Relaxed structures from a DFT study of Y in place of Al paired with O in place of N at the 180° domain wall on (11-20) in wurtzite AlN

They can include metastable forms and reference structures, such as a clean host or a free molecule. Learned potentials proposed many of the starting structures, and made any amorphous part.

The defect with the wall at one place (Al119N119OY, charge +1), relaxed in r2SCAN+rVV10:
240
Lattice="9.9454 0 0 0 10.7515 0 -0.0003 2.6871 23.3518" pbc="T T T"
N 2.795 2.968 0.824
Al 4.71 2.981 0.831
N 7.767 2.971 0.826
Al 9.681 2.982 0.835
N 0.31 4.742 0.828
Al 2.225 4.73 0.833
N 5.28 4.744 0.823
Al 7.194 4.732 0.832
N 2.796 8.34 0.825
N 7.766 8.346 0.826
Al 4.71 8.354 0.832
Al 9.682 8.356 0.839
N 0.316 10.115 0.842
Al 2.23 10.103 0.839
N 5.278 10.117 0.827
Al 7.192 10.107 0.837
Al 2.209 2.059 2.349
Al 7.181 2.06 2.349
N 2.807 0.276 2.359
Al 4.695 0.274 2.353
N 7.778 0.276 2.357
Al 9.668 0.273 2.358
N 0.319 2.057 2.353
N 5.291 2.058 2.353
Al 4.695 5.649 2.35
Al 9.668 5.649 2.352
N 2.805 5.65 2.355
N 7.778 5.652 2.354
N 0.319 7.432 2.358
Al 2.208 7.434 2.351
N 5.292 7.433 2.354
Al 7.181 7.436 2.351
N 2.8 2.957 3.902
Al 4.696 2.959 3.899
N 7.772 2.958 3.9
Al 9.669 2.959 3.898
N 0.313 4.748 3.903
Al 2.209 4.747 3.901
N 5.286 4.749 3.901
Al 7.182 4.748 3.899
N 2.8 8.332 3.903
Al 4.696 8.334 3.901
N 7.772 8.333 3.903
Al 9.669 8.334 3.902
N 0.313 10.123 3.905
Al 2.21 10.123 3.902
N 5.286 10.124 3.903
Al 7.182 10.123 3.901
N 0.317 2.054 5.443
Al 2.206 2.057 5.449
N 5.288 2.054 5.447
Al 7.177 2.057 5.446
N 7.775 5.649 5.449
N 0.317 7.429 5.449
N 5.289 7.43 5.45
Al 7.178 7.433 5.45
Al 9.664 11.021 5.45
N 2.802 5.648 5.451
Al 4.692 5.646 5.45
Al 9.665 5.646 5.451
Al 2.206 7.432 5.451
N 2.803 11.024 5.451
Al 4.692 11.021 5.45
N 7.775 11.025 5.45
N 2.789 2.963 6.979
Al 4.703 2.975 6.966
N 7.76 2.966 6.971
Al 9.674 2.976 6.956
N 0.304 4.737 6.979
Al 2.219 4.725 6.97
N 5.274 4.738 6.98
Al 7.188 4.727 6.966
N 2.79 8.337 6.981
Al 4.704 8.35 6.97
N 7.762 8.34 6.979
Al 9.676 8.349 6.966
N 0.305 10.109 6.973
Al 2.22 10.099 6.967
N 5.274 10.112 6.978
Al 7.189 10.101 6.966
Al 2.892 2.034 8.603
N 4.803 2.047 8.605
Al 7.86 2.036 8.591
N 9.776 2.043 8.586
N 2.317 5.649 8.612
Al 0.404 5.661 8.605
Al 5.376 5.663 8.607
N 7.291 5.65 8.607
Al 2.891 7.411 8.607
N 4.805 7.424 8.609
Al 7.862 7.412 8.604
N 9.776 7.42 8.604
Al 0.403 11.033 8.594
N 2.317 11.024 8.608
Al 5.376 11.036 8.605
N 7.29 11.026 8.604
Al 0.424 2.957 10.083
N 2.311 2.958 10.138
Al 5.388 2.958 10.116
N 7.277 2.959 10.12
Al 2.907 4.744 10.129
N 4.795 4.742 10.14
Al 7.876 4.742 10.121
N 9.768 4.735 10.139
Al 0.419 8.322 10.118
N 2.308 8.329 10.142
Al 5.391 8.33 10.127
N 7.281 8.331 10.137
Al 2.907 10.113 10.121
N 4.796 10.116 10.139
Al 7.875 10.113 10.116
N 9.765 10.106 10.12
N 9.771 2.045 11.626
Al 7.872 2.052 11.644
Al 0.422 11.006 11.643
Al 2.907 2.052 11.675
N 4.799 2.061 11.683
Al 0.419 5.635 11.68
N 2.312 5.634 11.697
Al 5.39 5.642 11.682
N 7.291 5.636 11.685
Al 2.907 7.43 11.684
N 4.801 7.431 11.688
Al 7.872 7.428 11.677
N 9.772 7.417 11.679
N 2.315 11.017 11.682
Al 5.388 11.018 11.678
N 7.286 11.018 11.679
Al 0.428 2.955 13.103
Al 5.401 2.969 13.206
N 7.297 2.964 13.201
N 4.799 4.747 13.243
Al 2.903 4.753 13.249
Al 7.877 4.759 13.235
Al 0.428 8.323 13.203
N 2.322 8.336 13.239
Al 5.387 8.327 13.232
N 7.283 8.326 13.229
Al 2.91 10.125 13.225
N 4.801 10.124 13.238
Al 7.873 10.102 13.208
N 9.772 10.099 13.186
N 2.303 2.939 13.262
N 9.785 4.723 13.273
O 9.652 1.887 14.483
Al 7.748 2.02 14.719
Al 0.43 10.912 14.722
Al 3.007 2.059 14.787
N 4.898 2.054 14.779
Al 0.43 5.724 14.791
N 2.33 5.652 14.806
Al 5.4 5.662 14.782
N 7.286 5.664 14.771
N 4.805 7.448 14.797
Al 2.912 7.453 14.799
Al 7.882 7.455 14.786
N 9.781 7.498 14.774
N 2.306 11.049 14.789
Al 5.403 10.988 14.79
N 7.299 10.983 14.781
Y 0.341 2.933 16.307
N 7.424 2.948 16.33
N 2.536 2.96 16.349
N 2.316 8.35 16.35
N 4.803 10.131 16.347
N 9.788 10.185 16.34
Al 5.427 2.964 16.36
Al 2.981 4.779 16.361
N 4.879 4.769 16.353
Al 7.848 4.833 16.357
N 9.713 4.996 16.36
Al 5.398 8.335 16.355
N 7.302 8.335 16.35
Al 0.42 8.355 16.357
Al 2.906 10.138 16.36
Al 7.881 10.125 16.361
N 4.879 2.062 17.919
Al 0.429 5.721 17.938
N 2.332 5.656 17.901
Al 5.403 5.666 17.932
N 7.287 5.667 17.931
Al 2.912 7.455 17.914
N 4.807 7.453 17.906
Al 7.885 7.457 17.924
N 9.783 7.502 17.927
N 2.332 11.033 17.913
Al 5.402 11.004 17.918
N 7.288 10.995 17.91
Al 2.981 12.813 17.936
Al 0.432 10.987 17.978
Al 7.849 12.782 17.982
N 9.713 12.712 18.119
Al 0.429 2.955 19.541
N 2.332 2.958 19.463
Al 5.403 2.973 19.49
N 7.287 2.975 19.49
Al 2.909 4.757 19.467
N 4.804 4.759 19.463
Al 7.889 4.759 19.474
N 9.792 4.758 19.458
Al 0.432 8.338 19.498
N 2.327 8.337 19.467
Al 5.394 8.338 19.472
N 7.288 8.335 19.471
Al 2.914 10.128 19.478
N 4.807 10.13 19.467
Al 7.885 10.118 19.482
N 9.781 10.104 19.504
Al 0.427 5.65 21.035
N 2.316 5.651 21.014
Al 5.4 5.652 21.027
N 7.29 5.653 21.018
Al 2.915 7.436 21.028
N 4.803 7.436 21.014
Al 7.883 7.437 21.029
N 9.774 7.428 21.025
Al 0.424 11.028 21.048
N 2.315 11.03 21.018
Al 5.4 11.029 21.027
N 7.291 11.032 21.016
Al 2.914 12.813 21.035
N 4.801 12.813 21.02
Al 7.888 12.817 21.045
N 9.776 12.813 21.072
Al 2.899 4.732 22.546
N 4.811 4.745 22.544
Al 7.868 4.732 22.549
N 2.325 8.342 22.546
N 7.297 8.346 22.547
Al 5.383 8.357 22.545
Al 2.897 10.105 22.547
N 4.812 10.119 22.544
Al 7.87 10.107 22.549
Al 0.414 2.986 22.579
N 2.328 2.97 22.555
Al 5.38 2.982 22.552
N 7.292 2.973 22.556
N 9.784 4.744 22.552
Al 0.41 8.353 22.552
N 9.784 10.114 22.558

The defect with the wall at one place (Al119N119OY, charge +1), relaxed in r2SCAN+rVV10:
240
Lattice="9.9454 0 0 0 10.7515 0 -0.0003 2.6871 23.3518" pbc="T T T"
N 2.811 2.963 0.81
Al 4.724 2.973 0.811
N 7.783 2.961 0.814
Al 9.697 2.97 0.8
N 0.324 4.731 0.792
Al 2.24 4.725 0.797
N 5.297 4.735 0.81
Al 7.208 4.722 0.809
N 2.809 8.339 0.813
N 7.783 8.337 0.818
Al 4.724 8.351 0.813
Al 9.697 8.35 0.811
N 0.324 10.109 0.809
Al 2.239 10.101 0.81
N 5.296 10.113 0.815
Al 7.209 10.1 0.813
N 0.335 2.042 2.326
Al 2.225 2.05 2.321
N 5.305 2.053 2.344
Al 7.193 2.05 2.327
N 2.824 5.647 2.326
Al 4.712 5.647 2.322
N 7.79 5.646 2.344
Al 9.676 5.645 2.289
N 0.332 7.424 2.345
Al 2.224 7.43 2.327
N 5.305 7.431 2.346
Al 7.193 7.432 2.335
N 2.819 11.019 2.343
Al 4.709 11.018 2.333
N 7.792 11.018 2.348
Al 9.681 11.011 2.324
Al 9.678 2.943 3.849
N 0.329 4.734 3.832
N 2.814 2.955 3.885
Al 4.712 2.954 3.884
N 7.785 2.954 3.888
Al 2.228 4.741 3.85
N 5.301 4.749 3.889
Al 7.193 4.74 3.881
N 2.809 8.325 3.891
Al 4.71 8.331 3.888
N 7.788 8.322 3.903
Al 9.681 8.323 3.886
N 0.328 10.105 3.885
Al 2.228 10.117 3.883
N 5.299 10.12 3.894
Al 7.194 10.118 3.89
Al 9.672 5.643 5.309
N 0.328 2.036 5.392
Al 2.227 2.039 5.414
N 5.299 2.061 5.444
Al 7.19 2.062 5.431
N 2.804 5.653 5.407
Al 4.699 5.657 5.412
Al 2.223 7.447 5.441
N 5.301 7.435 5.449
N 2.817 11.015 5.435
Al 4.713 11.016 5.438
N 7.778 11.024 5.444
Al 9.672 11.011 5.409
N 7.797 5.628 5.468
N 0.315 7.411 5.479
Al 7.197 7.442 5.455
O 0.448 4.576 6.689
Al 9.67 2.849 6.928
Al 2.352 4.709 6.925
N 2.802 2.92 6.987
Al 4.697 2.925 6.995
N 7.794 2.986 6.995
N 5.202 4.743 6.985
Al 7.093 4.747 6.992
N 7.77 8.34 7.012
N 2.814 8.353 6.977
Al 4.7 8.351 6.988
Al 9.67 8.412 6.997
Al 2.218 10.144 6.992
N 5.295 10.137 7.003
Al 7.188 10.141 7.005
N 0.319 10.187 6.98
N 0.312 2.122 8.546
N 2.677 5.637 8.536
Y 9.758 5.622 8.514
Al 2.219 2.062 8.566
N 5.297 2.068 8.553
Al 7.194 2.074 8.566
N 7.564 5.649 8.555
Al 4.673 5.653 8.566
Al 2.252 7.521 8.562
N 5.221 7.458 8.559
Al 7.119 7.468 8.566
N 0.387 7.685 8.566
N 2.798 11.024 8.556
Al 4.702 11.023 8.561
N 7.784 11.038 8.555
Al 9.68 11.044 8.563
N 2.812 2.932 10.116
Al 4.698 2.941 10.124
N 7.768 2.97 10.119
Al 7.118 4.75 10.142
N 5.221 4.75 10.125
N 7.768 8.344 10.107
N 2.813 8.355 10.137
Al 4.697 8.355 10.137
Al 9.671 8.409 10.144
Al 2.215 10.146 10.13
N 5.293 10.141 10.112
Al 7.188 10.144 10.12
N 0.317 10.19 10.133
Al 9.668 2.924 10.184
Al 2.252 4.719 10.188
N 0.387 4.649 10.325
N 0.319 2.042 11.709
Al 2.215 2.055 11.688
N 5.293 2.067 11.673
Al 7.186 2.065 11.684
N 7.768 5.647 11.668
Al 9.671 5.643 11.747
N 2.813 5.663 11.696
Al 4.697 5.661 11.695
N 0.308 7.446 11.664
Al 2.211 7.448 11.68
N 5.296 7.447 11.669
Al 7.191 7.446 11.673
N 2.812 11.024 11.677
Al 4.706 11.027 11.678
N 7.773 11.025 11.673
Al 9.668 11.027 11.704
N 2.809 2.969 13.222
Al 4.7 2.966 13.233
N 7.785 2.967 13.223
N 5.299 4.75 13.226
Al 7.186 4.75 13.241
N 2.81 8.341 13.224
Al 4.7 8.341 13.232
N 7.784 8.34 13.22
Al 9.672 8.338 13.241
N 0.326 10.117 13.231
Al 2.217 10.125 13.235
N 5.297 10.124 13.22
Al 7.185 10.124 13.233
Al 9.676 2.966 13.254
N 0.324 4.751 13.278
Al 2.212 4.754 13.251
N 5.288 2.056 14.75
Al 2.23 2.045 14.755
Al 7.203 2.042 14.752
N 0.316 2.051 14.764
N 2.808 5.661 14.762
Al 4.72 5.671 14.757
N 7.771 5.658 14.761
Al 9.686 5.674 14.784
N 0.316 7.433 14.758
Al 2.232 7.421 14.755
N 5.288 7.434 14.75
Al 7.201 7.421 14.751
N 2.803 11.034 14.753
Al 4.717 11.045 14.75
N 7.775 11.031 14.752
Al 9.69 11.042 14.758
Al 0.418 2.98 16.397
N 2.334 2.971 16.384
Al 5.39 2.978 16.39
N 7.304 2.965 16.383
Al 2.908 4.732 16.394
N 4.822 4.742 16.384
Al 7.87 4.728 16.397
N 9.784 4.739 16.4
N 2.333 8.347 16.383
N 7.305 8.344 16.382
Al 0.419 8.358 16.393
Al 5.39 8.357 16.389
Al 2.905 10.108 16.389
N 4.82 10.12 16.38
Al 7.875 10.106 16.39
N 9.79 10.118 16.386
Al 2.919 2.06 17.908
Al 0.432 5.649 17.916
Al 5.405 5.649 17.91
N 2.322 5.652 17.915
N 7.293 5.652 17.917
Al 2.919 7.436 17.907
N 4.809 7.434 17.91
Al 7.891 7.435 17.907
N 9.781 7.433 17.911
Al 0.432 11.025 17.91
N 2.322 11.028 17.912
Al 5.405 11.024 17.908
N 7.294 11.026 17.913
N 4.808 12.808 17.912
Al 7.891 12.81 17.909
N 9.781 12.807 17.915
Al 0.431 2.958 19.46
N 2.328 2.957 19.46
Al 5.404 2.958 19.458
N 7.3 2.956 19.461
Al 2.917 4.747 19.459
N 4.814 4.748 19.46
Al 7.89 4.747 19.46
N 9.786 4.748 19.463
Al 0.431 8.335 19.455
N 2.328 8.334 19.458
Al 5.404 8.335 19.457
N 7.3 8.333 19.459
Al 2.917 10.124 19.457
N 4.814 10.125 19.459
Al 7.89 10.123 19.458
N 9.787 10.124 19.46
Al 0.435 5.646 21.008
N 2.325 5.649 21.008
Al 5.408 5.646 21.008
N 7.297 5.649 21.009
Al 2.923 7.433 21.003
N 4.812 7.43 21.005
Al 7.894 7.432 21.006
N 9.783 7.429 21.001
Al 0.435 11.022 21.008
N 2.325 11.025 21.007
Al 5.408 11.022 21.008
N 7.298 11.023 21.009
Al 2.922 12.809 21.008
N 4.811 12.806 21.007
Al 7.894 12.808 21.009
N 9.783 12.804 21.007
Al 0.423 2.973 22.524
N 2.338 2.964 22.536
Al 5.396 2.974 22.527
N 7.31 2.961 22.539
Al 2.911 4.725 22.523
N 4.826 4.736 22.536
Al 7.88 4.723 22.524
N 9.794 4.733 22.53
N 2.339 8.342 22.529
N 7.311 8.339 22.537
Al 0.426 8.352 22.513
Al 5.396 8.351 22.524
Al 2.912 10.103 22.524
N 4.826 10.113 22.537
Al 7.881 10.101 22.527
N 9.796 10.112 22.537

The defect with the wall at one place (Al119N119OY, charge +1), relaxed in r2SCAN+rVV10:
240
Lattice="9.9454 0 0 0 10.7515 0 -0.0003 2.6871 23.3518" pbc="T T T"
N 2.797 2.963 0.818
Al 4.711 2.975 0.819
N 7.769 2.964 0.818
Al 9.684 2.975 0.819
N 0.311 4.736 0.817
Al 2.225 4.725 0.819
N 5.283 4.737 0.817
Al 7.197 4.726 0.818
N 2.797 8.339 0.818
N 7.769 8.34 0.818
Al 4.711 8.351 0.818
Al 9.684 8.35 0.818
N 0.311 10.111 0.81
Al 2.226 10.101 0.815
N 5.282 10.113 0.814
Al 7.196 10.101 0.814
N 2.808 0.271 2.344
Al 4.696 0.269 2.332
N 7.779 0.271 2.34
Al 9.669 0.268 2.324
N 0.321 2.051 2.346
Al 2.211 2.054 2.336
N 5.293 2.053 2.348
Al 7.183 2.055 2.335
N 2.807 5.645 2.347
Al 4.697 5.643 2.337
N 7.78 5.646 2.347
Al 9.669 5.642 2.335
N 0.322 7.425 2.341
Al 2.211 7.429 2.334
N 5.293 7.428 2.346
Al 7.182 7.429 2.333
N 2.801 2.951 3.897
Al 4.698 2.954 3.889
N 7.774 2.952 3.895
Al 9.67 2.954 3.886
N 0.315 4.741 3.892
Al 2.212 4.741 3.887
N 5.288 4.744 3.895
Al 7.184 4.743 3.887
N 2.801 8.327 3.894
Al 4.697 8.328 3.885
N 7.774 8.327 3.891
Al 9.671 8.325 3.876
N 0.316 10.116 3.875
Al 2.213 10.117 3.881
N 5.287 10.119 3.889
Al 7.182 10.117 3.875
N 0.316 2.046 5.445
Al 2.207 2.052 5.439
N 5.29 2.053 5.447
Al 7.18 2.057 5.438
N 2.805 5.641 5.442
Al 4.694 5.639 5.439
N 7.776 5.642 5.445
Al 9.667 5.633 5.435
N 0.318 7.418 5.427
Al 2.209 7.423 5.434
N 5.29 7.425 5.441
Al 7.178 7.425 5.431
N 2.807 11.021 5.439
Al 4.694 11.021 5.429
N 7.775 11.023 5.427
Al 9.663 11.018 5.401
Al 9.67 8.341 6.926
N 0.318 10.098 6.914
Al 2.238 10.088 6.947
Al 7.181 10.1 6.93
N 2.781 2.949 6.982
Al 4.695 2.968 6.965
N 7.771 2.959 6.975
Al 9.679 2.967 6.961
N 0.313 4.721 6.965
Al 2.23 4.72 6.96
N 5.269 4.73 6.975
Al 7.185 4.72 6.96
N 2.793 8.33 6.971
Al 4.709 8.344 6.957
N 7.759 8.343 6.964
N 5.269 10.113 6.965
Al 0.392 11.046 8.474
Al 2.881 2.041 8.62
N 4.795 2.048 8.613
N 9.776 2.036 8.643
Al 7.854 2.058 8.609
N 7.283 5.646 8.597
Al 0.414 5.653 8.576
N 2.325 5.652 8.603
Al 5.371 5.657 8.604
Al 2.898 7.413 8.598
N 4.805 7.426 8.604
Al 7.859 7.395 8.578
N 9.775 7.4 8.551
N 2.286 11.011 8.628
N 7.298 11.042 8.565
Al 5.387 11.052 8.578
O 9.635 9.949 9.814
Al 0.425 3.038 10.134
Al 5.394 2.976 10.126
N 7.273 2.983 10.12
Al 2.908 4.761 10.14
N 4.795 4.756 10.144
Al 7.879 4.766 10.13
N 9.77 4.806 10.123
Al 0.428 8.229 10.06
Al 5.4 8.303 10.131
N 7.289 8.301 10.126
N 2.297 8.365 10.133
Al 2.999 10.123 10.123
N 4.884 10.115 10.123
Al 7.747 10.083 10.058
N 2.318 2.966 10.153
Y 0.337 10.995 11.645
Al 2.975 2.09 11.707
N 4.873 2.081 11.699
Al 7.843 2.145 11.704
N 9.708 2.307 11.706
Al 5.394 5.648 11.701
N 7.297 5.649 11.695
Al 0.416 5.67 11.703
N 2.311 5.662 11.693
Al 2.902 7.45 11.706
N 4.799 7.445 11.691
Al 7.876 7.438 11.705
N 9.784 7.501 11.682
N 2.531 11.023 11.694
Al 5.42 11.028 11.705
N 7.418 11.011 11.672
N 2.329 2.969 13.246
Al 0.425 3.033 13.282
Al 5.399 2.979 13.276
N 7.284 2.98 13.276
Al 2.909 4.768 13.257
N 4.803 4.765 13.251
Al 7.882 4.77 13.268
N 9.78 4.815 13.271
Al 0.429 8.301 13.32
N 2.329 8.346 13.257
Al 5.399 8.317 13.262
N 7.285 8.308 13.255
Al 2.978 10.126 13.279
N 4.876 10.125 13.263
Al 7.846 10.095 13.325
N 9.712 10.027 13.46
Al 2.907 2.071 14.813
N 4.802 2.07 14.808
Al 7.887 2.072 14.82
N 9.79 2.07 14.803
N 7.286 5.648 14.816
Al 0.43 5.651 14.843
N 2.325 5.65 14.811
Al 5.392 5.65 14.818
Al 2.912 7.441 14.823
N 4.805 7.442 14.81
Al 7.883 7.431 14.827
N 9.779 7.417 14.846
N 2.331 11.023 14.806
Al 5.401 11.036 14.835
N 7.285 11.039 14.833
Al 0.428 11.02 14.885
Al 0.424 2.959 16.376
N 2.319 2.96 16.36
Al 5.396 2.962 16.368
N 7.294 2.96 16.365
N 9.778 4.744 16.371
Al 2.911 4.751 16.368
N 4.806 4.751 16.36
Al 7.88 4.751 16.37
Al 0.42 8.339 16.387
N 2.318 8.339 16.363
Al 5.396 8.339 16.368
N 7.294 8.341 16.362
Al 2.911 10.128 16.375
N 4.804 10.129 16.365
Al 7.885 10.131 16.385
N 9.781 10.13 16.416
Al 2.91 2.065 17.917
N 4.806 2.064 17.911
Al 7.88 2.063 17.921
N 9.778 2.063 17.918
Al 0.421 5.646 17.924
N 2.319 5.648 17.911
Al 5.394 5.648 17.916
N 7.291 5.649 17.913
Al 2.908 7.439 17.918
N 4.805 7.439 17.91
Al 7.88 7.439 17.92
N 9.777 7.435 17.923
Al 0.426 11.027 17.949
N 2.322 11.026 17.918
Al 5.393 11.024 17.923
N 7.288 11.026 17.923
Al 0.422 2.961 19.467
N 2.319 2.959 19.463
Al 5.395 2.96 19.463
N 7.291 2.96 19.465
Al 2.908 4.75 19.463
Al 7.88 4.75 19.465
N 9.777 4.749 19.467
N 4.805 4.751 19.461
Al 0.421 8.334 19.472
N 2.319 8.334 19.464
Al 5.394 8.335 19.464
N 7.291 8.334 19.465
Al 2.91 10.124 19.468
N 4.805 10.125 19.465
Al 7.88 10.125 19.471
N 9.777 10.124 19.481
Al 0.425 5.648 21.019
N 2.314 5.65 21.011
Al 5.397 5.648 21.016
N 7.286 5.65 21.011
Al 2.911 7.433 21.017
N 4.8 7.432 21.01
Al 7.883 7.433 21.017
N 9.773 7.43 21.015
Al 0.425 11.024 21.026
N 2.315 11.026 21.014
Al 5.397 11.024 21.018
N 7.286 11.026 21.015
Al 2.912 12.81 21.015
N 4.801 12.808 21.008
Al 7.883 12.81 21.016
N 9.773 12.807 21.011
Al 0.412 2.977 22.532
N 2.327 2.966 22.539
Al 5.383 2.977 22.532
N 7.297 2.966 22.539
Al 2.898 4.727 22.533
N 4.812 4.739 22.539
Al 7.87 4.727 22.533
N 9.784 4.738 22.541
N 2.326 8.34 22.541
N 7.297 8.34 22.541
Al 0.411 8.351 22.536
Al 5.383 8.351 22.534
Al 2.898 10.102 22.535
N 4.812 10.113 22.54
Al 7.869 10.102 22.535
N 9.784 10.112 22.544

The defect with the wall at one place (Al119N119OY, charge +1), relaxed in r2SCAN+rVV10:
240
Lattice="9.9454 0 0 0 10.7515 0 -0.0003 2.6871 23.3518" pbc="T T T"
N 2.797 2.963 0.819
Al 4.712 2.976 0.818
N 7.77 2.965 0.816
Al 9.684 2.975 0.82
N 0.312 4.735 0.817
Al 2.226 4.725 0.819
N 5.283 4.738 0.816
Al 7.197 4.726 0.817
N 2.798 8.34 0.817
N 7.77 8.341 0.817
Al 4.712 8.351 0.817
Al 9.684 8.351 0.818
N 0.312 10.112 0.811
Al 2.226 10.102 0.816
N 5.283 10.114 0.813
Al 7.197 10.102 0.813
N 2.808 0.271 2.345
Al 4.696 0.27 2.33
N 7.781 0.272 2.34
Al 9.67 0.268 2.325
N 0.321 2.052 2.348
Al 2.211 2.055 2.337
N 5.293 2.054 2.346
Al 7.183 2.056 2.333
N 2.808 5.645 2.348
Al 4.697 5.644 2.335
N 7.78 5.646 2.345
Al 9.67 5.642 2.334
N 0.322 7.425 2.341
Al 2.211 7.429 2.333
N 5.294 7.428 2.344
Al 7.183 7.429 2.332
N 2.801 2.952 3.898
Al 4.698 2.955 3.889
N 7.775 2.954 3.892
Al 9.671 2.953 3.89
N 0.317 4.74 3.891
Al 2.214 4.743 3.89
N 5.288 4.745 3.893
Al 7.185 4.744 3.886
N 2.803 8.328 3.892
Al 4.699 8.329 3.885
N 7.775 8.329 3.89
Al 9.672 8.324 3.879
N 0.319 10.114 3.876
Al 2.215 10.118 3.885
N 5.288 10.12 3.887
Al 7.183 10.119 3.875
N 0.312 2.051 5.45
Al 2.21 2.055 5.438
N 5.285 2.058 5.447
Al 7.183 2.058 5.429
N 2.8 5.637 5.449
Al 4.697 5.64 5.434
N 7.775 5.639 5.442
Al 9.672 5.631 5.429
N 0.315 7.423 5.431
Al 2.212 7.428 5.428
N 5.289 7.431 5.441
Al 7.184 7.427 5.425
N 2.798 11.017 5.444
Al 4.691 11.021 5.42
N 7.776 11.018 5.429
Al 9.673 11.015 5.399
Al 7.159 10.112 6.947
N 2.791 2.946 7.007
Al 9.671 2.946 6.997
Al 4.682 2.958 6.988
N 7.783 2.956 6.987
N 0.32 4.723 6.989
Al 2.21 4.738 6.997
N 5.287 4.738 6.991
Al 7.177 4.739 6.982
N 2.806 8.336 6.983
Al 4.692 8.329 6.979
N 7.776 8.337 6.987
Al 9.666 8.322 6.962
N 0.321 10.109 6.955
Al 2.22 10.119 6.992
N 5.283 10.116 6.973
Al 9.596 11.037 8.383
Al 2.234 2.022 8.54
N 5.267 2.067 8.526
Al 7.172 2.073 8.506
N 2.795 5.65 8.527
N 7.762 5.648 8.508
Al 4.706 5.656 8.514
Al 9.673 5.658 8.485
N 0.325 7.403 8.473
Al 2.242 7.413 8.497
N 5.268 7.424 8.516
Al 7.182 7.397 8.492
N 2.817 11.008 8.543
Al 4.737 11.05 8.49
N 7.719 11.044 8.489
N 0.297 2.009 8.569
O 9.622 9.908 9.855
N 7.289 2.992 10.136
N 9.791 4.808 10.142
Al 0.393 8.24 10.099
N 7.299 8.295 10.148
N 4.94 10.115 10.131
Al 7.671 10.079 10.072
N 2.331 2.969 10.167
Al 5.386 3.002 10.157
Al 0.416 3.058 10.157
Al 2.896 4.744 10.171
N 4.808 4.758 10.165
Al 7.872 4.753 10.159
Al 5.391 8.308 10.161
N 2.296 8.371 10.156
Al 3.023 10.087 10.164
Y 0.338 10.996 11.625
Al 2.977 2.087 11.699
N 4.867 2.08 11.699
Al 7.846 2.145 11.697
N 9.705 2.301 11.705
Al 0.419 5.668 11.705
N 2.307 5.663 11.698
Al 5.395 5.65 11.7
N 7.292 5.652 11.699
Al 2.897 7.446 11.702
N 4.788 7.441 11.695
Al 7.878 7.435 11.707
N 9.776 7.485 11.697
N 2.53 11.02 11.689
Al 5.429 11.036 11.708
N 7.406 11.021 11.676
N 2.329 2.965 13.244
Al 0.426 3.029 13.283
Al 5.398 2.98 13.278
N 7.282 2.978 13.274
Al 2.909 4.765 13.261
N 4.803 4.766 13.252
Al 7.881 4.768 13.271
N 9.779 4.81 13.274
Al 0.427 8.301 13.323
N 2.327 8.343 13.258
Al 5.396 8.319 13.265
N 7.282 8.309 13.256
Al 2.973 10.123 13.281
N 4.871 10.127 13.262
Al 7.846 10.096 13.322
N 9.712 10.029 13.448
Al 2.906 2.069 14.812
N 4.801 2.069 14.807
Al 7.886 2.072 14.819
N 9.789 2.068 14.802
Al 0.428 5.649 14.844
N 2.323 5.649 14.812
Al 5.391 5.65 14.819
N 7.285 5.649 14.817
Al 2.91 7.44 14.824
N 4.803 7.441 14.811
Al 7.881 7.432 14.828
N 9.777 7.417 14.847
N 2.328 11.023 14.805
Al 5.4 11.035 14.835
N 7.284 11.039 14.831
Al 0.425 11.018 14.879
Al 0.422 2.958 16.375
N 2.318 2.959 16.359
Al 5.395 2.961 16.368
N 7.293 2.96 16.364
N 9.777 4.743 16.372
Al 2.91 4.75 16.369
N 4.805 4.751 16.361
Al 7.879 4.751 16.371
Al 0.419 8.338 16.388
N 2.317 8.338 16.364
Al 5.395 8.338 16.369
N 7.293 8.341 16.363
Al 2.909 10.128 16.375
N 4.803 10.128 16.365
Al 7.884 10.131 16.384
N 9.78 10.129 16.413
Al 2.909 2.065 17.917
N 4.805 2.064 17.91
Al 7.879 2.063 17.92
N 9.777 2.062 17.918
Al 0.42 5.645 17.924
N 2.318 5.648 17.912
Al 5.394 5.648 17.917
N 7.29 5.649 17.913
Al 2.907 7.439 17.919
N 4.805 7.439 17.91
Al 7.88 7.439 17.92
N 9.776 7.434 17.924
Al 0.425 11.026 17.947
N 2.321 11.026 17.918
Al 5.392 11.024 17.922
N 7.288 11.026 17.922
Al 0.422 2.961 19.467
N 2.319 2.959 19.463
Al 5.394 2.96 19.463
N 7.291 2.96 19.464
Al 2.908 4.75 19.464
Al 7.88 4.75 19.465
N 9.777 4.749 19.468
N 4.805 4.751 19.462
Al 0.421 8.334 19.472
N 2.318 8.334 19.465
Al 5.394 8.335 19.464
N 7.29 8.335 19.465
Al 2.909 10.124 19.468
N 4.805 10.125 19.465
Al 7.88 10.125 19.47
N 9.777 10.124 19.48
Al 0.425 5.648 21.019
N 2.314 5.65 21.011
Al 5.397 5.648 21.016
N 7.287 5.65 21.011
Al 2.911 7.434 21.017
N 4.8 7.432 21.01
Al 7.883 7.434 21.017
N 9.773 7.43 21.015
Al 0.426 11.024 21.026
N 2.315 11.026 21.013
Al 5.397 11.024 21.017
N 7.286 11.027 21.014
Al 2.912 12.81 21.015
N 4.801 12.808 21.008
Al 7.884 12.81 21.016
N 9.773 12.807 21.011
Al 0.413 2.977 22.532
N 2.327 2.966 22.539
Al 5.383 2.977 22.531
N 7.298 2.966 22.538
Al 2.898 4.727 22.534
N 4.812 4.739 22.539
Al 7.87 4.727 22.533
N 9.785 4.738 22.541
N 2.326 8.34 22.541
N 7.298 8.341 22.54
Al 0.412 8.351 22.536
Al 5.383 8.352 22.533
Al 2.898 10.102 22.534
N 4.812 10.114 22.539
Al 7.87 10.102 22.534
N 9.784 10.112 22.544
